Relaxed point defects in BBa12Pd23 (P3m1)

Each is one defect in a periodic cell, named by the atoms that it adds and removes. Nearby atoms may have rearranged, and its site needn't be the most stable one. Unless it was free, the lattice is the bulk crystal's, which may come from another functional.

One interstitial H atom (BBa12HPd23), relaxed in r2SCAN with the lattice free:
37
Lattice="5.6449 0.0021 0.0095 2.8206 -4.8897 0.0095 -0.0466 0.0268 -28.3759" pbc="T T T"
H 0.06 -0.047 -28.347
Ba 5.622 -3.259 -27.726
B 0.018 -0.023 -27.096
Pd 2.828 -3.217 -25.871
Pd 1.473 -0.863 -25.86
Pd 4.189 -0.859 -25.871
Ba 5.657 -3.279 -24.055
Pd 2.837 -1.651 -23.425
Ba 0.013 -0.02 -22.883
Pd 1.419 -2.464 -21.11
Pd 4.244 -2.463 -21.106
Pd 2.832 -0.016 -21.11
Ba 0.007 -0.016 -19.397
Pd 5.649 -3.274 -18.779
Ba 2.827 -1.645 -18.216
Pd 4.233 -4.088 -16.467
Pd 7.057 -4.087 -16.462
Pd 5.646 -1.64 -16.467
Ba 2.82 -1.641 -14.742
Pd -0.002 -0.011 -14.157
Ba 5.641 -3.269 -13.566
Pd 2.816 -3.268 -11.832
Pd 1.406 -0.824 -11.836
Pd 4.227 -0.823 -11.832
Ba 5.636 -3.267 -10.089
Pd 2.813 -1.637 -9.511
Ba 5.636 -0.005 -8.937
Pd 4.22 -2.449 -7.183
Pd 7.046 -2.448 -7.177
Pd 2.811 -0.007 -7.186
Ba 5.631 -0.003 -5.476
Pd 5.629 -3.262 -4.864
Ba 2.807 -1.633 -4.287
Pd 4.221 -4.08 -2.537
Pd 7.04 -4.077 -2.531
Pd 5.633 -1.634 -2.537
Ba 2.831 -1.647 -0.815
